Relaxed structures: P4/nmm LaOBr(001) on I4/mmm Ba2ZrO4(001)

1 cell of LaOBr(001) on 1 of Ba2ZrO4(001), with [010] along [010]; the film is strained by +0.9% and +0.9% in the plane and −1.1% along its normal. The learned potential PET-MAD placed the film on the substrate, for up to three pairs of terminations. DFT then relaxed up to 6 Å on each side of the interface, with the rest of the substrate held and the rest of the film rigid, and the same atoms of each slab alone.

The interface (6 Ba, 6 Br, 6 La, 18 O and 3 Zr atoms), relaxed in r2SCAN+rVV10:
39
Lattice="4.1816 0 0 0 4.1816 0 0 0 56" pbc="T T F"
O 4.17 0.004 7.559
Ba 2.094 2.093 7.677
Zr 4.179 0.002 9.623
O 4.175 2.093 9.629
O 2.086 4.179 9.627
Ba 2.088 2.091 11.632
O 4.176 0.008 11.774
O 2.091 2.091 14.236
Ba 0 0 14.373
O 2.091 0 16.355
O 0 2.091 16.355
Zr 2.091 2.091 16.355
Ba 0 0 18.337
O 2.091 2.091 18.474
O 0.009 0 20.953
Ba 2.091 2.091 21.081
Zr 0.002 0 23.092
O 0.003 2.091 23.083
O 2.095 4.181 23.083
Ba 2.082 2.091 25.023
O 0.019 0.002 25.167
Br 2.178 2.123 28.396
La 0.086 0.033 29.891
O 2.176 0.033 31.069
O 0.086 2.124 31.069
La 2.177 2.124 32.246
Br 0.086 0.033 33.724
Br 2.177 2.123 35.715
La 0.087 0.032 37.201
O 2.178 0.034 38.379
O 0.086 2.123 38.38
La 2.177 2.124 39.558
Br 0.086 0.033 41.043
Br 2.177 2.123 43.035
La 0.086 0.033 44.513
O 2.183 0.034 45.696
O 0.091 2.125 45.696
La 2.178 2.124 46.873
Br 0.085 0.035 48.45

The strained slab of P4/nmm LaOBr(001) alone (6 Br, 6 La and 6 O atoms), relaxed in r2SCAN+rVV10:
18
Lattice="4.1816 0 0 0 4.1816 0 0 0 33.6" pbc="T T F"
Br 2.183 2.127 6.74
La 0.09 0.036 8.314
O 2.183 0.035 9.487
O 0.092 2.127 9.487
La 2.182 2.127 10.663
Br 0.092 0.034 12.146
Br 2.183 2.124 14.137
La 0.092 0.033 15.623
O 2.183 0.035 16.801
O 0.091 2.123 16.802
La 2.183 2.125 17.98
Br 0.092 0.034 19.465
Br 2.183 2.124 21.457
La 0.092 0.034 22.935
O 2.188 0.035 24.118
O 0.096 2.126 24.118
La 2.183 2.125 25.295
Br 0.09 0.036 26.872
